Relaxed structures: F-43m GaSb(110) on Ibam SiS2(010)

6 cells of GaSb(110) on 5 of SiS2(010), with [001] along [10-2]; the film is strained by +1.3% and −4.0% in the plane and +0.4% along its normal. The learned potential PET-MAD placed the film on the substrate, for up to three pairs of terminations. DFT then relaxed up to 6 Å on each side of the interface, with the rest of the substrate held and the rest of the film rigid, and the same atoms of each slab alone.

The interface (66 Ga, 80 S, 66 Sb and 40 Si atoms), relaxed in r2SCAN+rVV10:
252
Lattice="-11.0491 5.5796 0 -5.5245 -11.1591 0 0 0 56" pbc="T T F"
S -8.289 -9.513 6.883
S -11.052 -7.218 6.886
S -5.527 -7.218 6.886
S -13.813 -3.933 6.883
S -8.289 -3.933 6.883
S -2.764 -3.933 6.883
S -11.052 -1.639 6.886
S -5.527 -1.639 6.886
S -8.289 1.646 6.883
S -11.052 3.941 6.886
Si -9.671 -8.367 8.036
Si -6.908 -8.366 8.036
Si -4.146 -8.367 8.036
Si -12.433 -2.786 8.036
Si -9.671 -2.788 8.036
Si -6.908 -2.786 8.036
Si -4.146 -2.788 8.036
Si -1.384 -2.786 8.036
Si -9.671 2.792 8.036
Si -6.908 2.793 8.036
S -5.527 -9.528 9.172
S -8.29 -7.212 9.178
S -11.052 -3.949 9.172
S -5.527 -3.949 9.172
S -13.814 -1.632 9.178
S -8.29 -1.632 9.178
S -2.765 -1.632 9.178
S -11.051 1.631 9.172
S -5.527 1.631 9.172
S -8.29 3.947 9.178
S -11.049 -6.747 11.746
S -5.524 -6.747 11.746
S -13.811 -4.412 11.746
S -8.287 -4.412 11.746
S -2.762 -4.412 11.746
S -11.049 -1.167 11.746
S -5.524 -1.167 11.746
S -8.287 1.167 11.746
S -2.762 1.167 11.746
S -11.049 4.412 11.746
Si -15.193 -5.579 12.875
Si -12.43 -5.579 12.875
Si -9.668 -5.58 12.875
Si -6.906 -5.579 12.875
Si -4.143 -5.58 12.875
Si -12.43 0 12.875
Si -9.668 0 12.875
Si -6.906 0 12.875
Si -4.143 0 12.875
Si -1.381 0 12.875
S -5.525 -9.992 14.003
S -13.811 -6.747 14.003
S -8.287 -6.747 14.003
S -11.049 -4.412 14.003
S -5.525 -4.412 14.003
S -13.811 -1.167 14.003
S -8.287 -1.167 14.003
S -2.762 -1.167 14.003
S -11.049 1.167 14.003
S -5.524 1.167 14.003
S -8.287 -9.537 16.493
S -11.049 -7.202 16.493
S -5.525 -7.202 16.493
S -13.811 -3.957 16.493
S -8.287 -3.957 16.493
S -2.762 -3.957 16.493
S -11.049 -1.623 16.493
S -5.524 -1.622 16.493
S -8.287 1.623 16.493
S -11.049 3.957 16.493
Si -9.668 -8.369 17.622
Si -6.906 -8.369 17.622
Si -4.143 -8.369 17.622
Si -12.43 -2.79 17.622
Si -9.668 -2.79 17.622
Si -6.906 -2.79 17.622
Si -4.143 -2.79 17.622
Si -1.381 -2.79 17.622
Si -9.668 2.79 17.622
Si -6.906 2.79 17.622
S -5.524 -9.537 18.75
S -8.287 -7.202 18.75
S -11.049 -3.957 18.75
S -5.524 -3.957 18.75
S -13.811 -1.623 18.75
S -8.287 -1.623 18.75
S -2.762 -1.622 18.75
S -11.049 1.623 18.75
S -5.524 1.622 18.75
S -8.287 3.957 18.75
S -8.268 -4.447 21.139
S -11.087 -6.723 21.238
S -10.996 4.412 21.248
S -5.502 -6.825 21.321
S -2.742 -4.477 21.265
S -13.862 -4.353 21.309
S -5.577 -1.125 21.255
S -2.748 1.15 21.34
S -11.03 -1.145 21.395
S -8.288 1.215 21.407
Si -6.916 -5.585 22.337
Si -9.671 -5.542 22.312
Si -15.184 -5.588 22.445
Si -4.154 -5.582 22.418
Si -12.429 -5.516 22.38
Si -4.136 -0.066 22.413
Si -1.375 -0.091 22.404
Si -12.433 0.02 22.502
Si -9.668 0.037 22.532
Si -6.897 0.011 22.488
S -5.568 -4.351 23.422
S -11.012 -4.322 23.429
S -2.762 -1.36 23.4
S -8.323 -6.664 23.52
S -13.754 -6.692 23.566
S -5.564 -10.145 23.657
S -13.846 -1.065 23.684
S -8.273 -1.133 23.653
S -5.457 1.051 23.668
S -11.07 1.194 23.651
Sb -6.519 -7.786 26.855
Sb -12.102 -5.027 26.891
Sb -4.687 -4.046 26.918
Sb -10.256 -1.329 26.868
Sb -2.873 -0.323 26.904
Sb -8.399 2.387 26.851
Ga -8.123 -0.068 27.643
Ga -6.251 -10.24 27.654
Ga -11.815 -7.493 27.651
Ga -4.406 -6.518 27.655
Ga -9.967 -3.779 27.667
Ga -2.569 -2.78 27.688
Ga -7.658 -7.217 29.208
Ga -13.192 -4.441 29.248
Ga -11.355 -0.725 29.224
Ga -9.496 2.998 29.216
Sb -10.021 -8.355 29.344
Sb -15.543 -5.587 29.347
Ga -5.822 -3.487 29.257
Ga -3.985 0.232 29.254
Sb -8.174 -4.646 29.351
Sb -13.706 -1.865 29.355
Sb -6.341 -0.919 29.354
Sb -11.849 1.856 29.351
Ga -5.869 -10.46 31.504
Sb -6.379 -7.889 31.455
Ga -11.388 -7.659 31.507
Ga -4.033 -6.741 31.508
Sb -11.894 -5.092 31.473
Sb -4.528 -4.169 31.474
Ga -9.549 -3.942 31.507
Ga -2.181 -3.02 31.505
Sb -10.057 -1.372 31.461
Sb -2.69 -0.45 31.473
Ga -7.713 -0.219 31.51
Sb -8.209 2.351 31.46
Sb -10.039 -8.357 33.654
Ga -7.698 -7.205 33.654
Sb -15.563 -5.567 33.654
Sb -8.197 -4.638 33.654
Ga -13.223 -4.415 33.654
Ga -5.856 -3.485 33.654
Sb -13.722 -1.848 33.654
Sb -6.356 -0.918 33.654
Ga -11.381 -0.695 33.654
Ga -4.015 0.235 33.654
Sb -11.88 1.872 33.654
Ga -9.54 3.025 33.654
Ga -5.856 -10.459 35.822
Sb -6.356 -7.892 35.822
Ga -11.381 -7.669 35.822
Ga -4.015 -6.739 35.822
Sb -11.88 -5.102 35.822
Sb -4.514 -4.173 35.822
Ga -9.54 -3.95 35.822
Ga -2.174 -3.02 35.822
Sb -10.039 -1.383 35.822
Sb -2.673 -0.453 35.822
Ga -7.698 -0.23 35.822
Sb -8.197 2.337 35.822
Sb -10.039 -8.357 37.99
Ga -7.698 -7.205 37.99
Sb -15.563 -5.567 37.99
Sb -8.197 -4.638 37.99
Ga -13.223 -4.415 37.99
Ga -5.856 -3.485 37.99
Sb -13.722 -1.848 37.99
Sb -6.356 -0.918 37.99
Ga -11.381 -0.695 37.99
Ga -4.015 0.235 37.99
Sb -11.88 1.872 37.99
Ga -9.54 3.025 37.99
Ga -5.856 -10.459 40.158
Sb -6.356 -7.892 40.158
Ga -11.381 -7.669 40.158
Ga -4.015 -6.739 40.158
Sb -11.88 -5.102 40.158
Sb -4.514 -4.173 40.158
Ga -9.54 -3.95 40.158
Ga -2.174 -3.02 40.158
Sb -10.039 -1.383 40.158
Sb -2.673 -0.453 40.158
Ga -7.698 -0.23 40.158
Sb -8.197 2.337 40.158
Sb -10.039 -8.357 42.327
Ga -7.698 -7.205 42.327
Sb -15.563 -5.567 42.327
Sb -8.197 -4.638 42.327
Ga -13.223 -4.415 42.327
Ga -5.856 -3.485 42.327
Sb -13.722 -1.848 42.327
Sb -6.356 -0.918 42.327
Ga -11.381 -0.695 42.327
Ga -4.015 0.235 42.327
Sb -11.88 1.872 42.327
Ga -9.54 3.025 42.327
Ga -5.867 -10.454 44.477
Sb -6.375 -7.881 44.514
Ga -11.391 -7.664 44.477
Ga -4.025 -6.734 44.477
Sb -11.899 -5.091 44.514
Sb -4.533 -4.161 44.514
Ga -9.55 -3.945 44.477
Ga -2.184 -3.015 44.477
Sb -10.057 -1.372 44.514
Sb -2.691 -0.442 44.514
Ga -7.708 -0.225 44.477
Sb -8.216 2.348 44.514
Sb -10.023 -8.36 46.624
Sb -15.547 -5.571 46.624
Sb -8.181 -4.641 46.624
Sb -13.706 -1.851 46.624
Sb -6.34 -0.921 46.624
Sb -11.864 1.869 46.624
Ga -7.663 -7.216 46.762
Ga -13.187 -4.426 46.762
Ga -5.821 -3.496 46.762
Ga -11.346 -0.706 46.762
Ga -3.98 0.224 46.762
Ga -9.504 3.013 46.762
Ga -6.284 -10.255 48.294
Ga -11.809 -7.465 48.294
Ga -4.442 -6.535 48.294
Ga -9.967 -3.745 48.294
Ga -2.601 -2.815 48.294
Ga -8.126 -0.026 48.294
Sb -6.547 -7.804 49.111
Sb -12.071 -5.014 49.111
Sb -4.705 -4.085 49.111
Sb -10.23 -1.295 49.111
Sb -2.864 -0.365 49.111
Sb -8.388 2.425 49.111

The strained slab of F-43m GaSb(110) alone (66 Ga and 66 Sb atoms), relaxed in r2SCAN+rVV10:
132
Lattice="-11.0491 5.5796 0 -5.5245 -11.1591 0 0 0 35.84" pbc="T T F"
Sb -6.553 -7.804 6.799
Sb -12.078 -5.016 6.798
Sb -4.712 -4.086 6.797
Sb -10.236 -1.296 6.799
Sb -2.869 -0.366 6.798
Sb -8.394 2.424 6.8
Ga -6.289 -10.255 7.612
Ga -11.813 -7.466 7.613
Ga -4.447 -6.537 7.612
Ga -9.972 -3.747 7.613
Ga -2.607 -2.817 7.612
Ga -8.13 -0.028 7.613
Ga -7.667 -7.217 9.148
Ga -13.192 -4.427 9.147
Ga -5.826 -3.498 9.147
Ga -11.35 -0.707 9.148
Ga -3.984 0.222 9.147
Ga -9.509 3.012 9.148
Sb -10.025 -8.361 9.282
Sb -15.551 -5.571 9.282
Sb -8.184 -4.641 9.282
Sb -13.709 -1.851 9.282
Sb -6.342 -0.922 9.282
Sb -11.868 1.869 9.281
Ga -5.868 -10.457 11.435
Sb -6.376 -7.884 11.396
Ga -11.392 -7.669 11.434
Ga -4.026 -6.737 11.435
Sb -11.902 -5.095 11.396
Sb -4.535 -4.164 11.396
Ga -9.551 -3.949 11.434
Ga -2.184 -3.017 11.434
Sb -10.06 -1.376 11.396
Sb -2.694 -0.444 11.396
Ga -7.709 -0.23 11.434
Sb -8.218 2.344 11.396
Sb -10.042 -8.359 13.585
Ga -7.701 -7.207 13.585
Sb -15.566 -5.57 13.585
Sb -8.2 -4.64 13.585
Ga -13.225 -4.417 13.585
Ga -5.859 -3.487 13.585
Sb -13.725 -1.85 13.585
Sb -6.359 -0.92 13.585
Ga -11.384 -0.697 13.585
Ga -4.018 0.233 13.585
Sb -11.883 1.87 13.585
Ga -9.542 3.022 13.585
Ga -5.859 -10.461 15.753
Sb -6.359 -7.894 15.753
Ga -11.384 -7.672 15.753
Ga -4.018 -6.742 15.753
Sb -11.883 -5.105 15.753
Sb -4.517 -4.175 15.753
Ga -9.542 -3.952 15.753
Ga -2.176 -3.022 15.753
Sb -10.042 -1.385 15.753
Sb -2.676 -0.455 15.753
Ga -7.701 -0.232 15.753
Sb -8.2 2.335 15.753
Sb -10.042 -8.359 17.922
Ga -7.701 -7.207 17.922
Sb -15.566 -5.57 17.922
Sb -8.2 -4.64 17.922
Ga -13.225 -4.417 17.922
Ga -5.859 -3.487 17.922
Sb -13.725 -1.85 17.922
Sb -6.359 -0.92 17.922
Ga -11.384 -0.697 17.922
Ga -4.018 0.233 17.922
Sb -11.883 1.87 17.922
Ga -9.542 3.022 17.922
Ga -5.859 -10.461 20.09
Sb -6.359 -7.894 20.09
Ga -11.384 -7.672 20.09
Ga -4.018 -6.742 20.09
Sb -11.883 -5.105 20.09
Sb -4.517 -4.175 20.09
Ga -9.542 -3.952 20.09
Ga -2.176 -3.022 20.09
Sb -10.042 -1.385 20.09
Sb -2.676 -0.455 20.09
Ga -7.701 -0.232 20.09
Sb -8.2 2.335 20.09
Sb -10.042 -8.359 22.258
Ga -7.701 -7.207 22.258
Sb -15.566 -5.57 22.258
Sb -8.2 -4.64 22.258
Ga -13.225 -4.417 22.258
Ga -5.859 -3.487 22.258
Sb -13.725 -1.85 22.258
Sb -6.359 -0.92 22.258
Ga -11.384 -0.697 22.258
Ga -4.018 0.233 22.258
Sb -11.883 1.87 22.258
Ga -9.542 3.022 22.258
Ga -5.87 -10.456 24.408
Sb -6.377 -7.883 24.445
Ga -11.394 -7.666 24.408
Ga -4.028 -6.737 24.408
Sb -11.902 -5.094 24.445
Sb -4.536 -4.164 24.445
Ga -9.553 -3.947 24.408
Ga -2.187 -3.017 24.408
Sb -10.06 -1.374 24.445
Sb -2.694 -0.444 24.445
Ga -7.711 -0.227 24.408
Sb -8.219 2.346 24.445
Sb -10.025 -8.362 26.555
Sb -15.55 -5.573 26.555
Sb -8.184 -4.643 26.555
Sb -13.708 -1.853 26.555
Sb -6.342 -0.923 26.555
Sb -11.867 1.867 26.555
Ga -7.666 -7.218 26.693
Ga -13.19 -4.428 26.693
Ga -5.824 -3.498 26.693
Ga -11.349 -0.709 26.693
Ga -3.983 0.221 26.693
Ga -9.507 3.011 26.693
Ga -6.287 -10.257 28.226
Ga -11.811 -7.467 28.226
Ga -4.445 -6.537 28.226
Ga -9.97 -3.748 28.226
Ga -2.604 -2.818 28.226
Ga -8.128 -0.028 28.226
Sb -6.55 -7.806 29.043
Sb -12.074 -5.017 29.043
Sb -4.708 -4.087 29.043
Sb -10.233 -1.297 29.043
Sb -2.867 -0.367 29.043
Sb -8.391 2.423 29.043
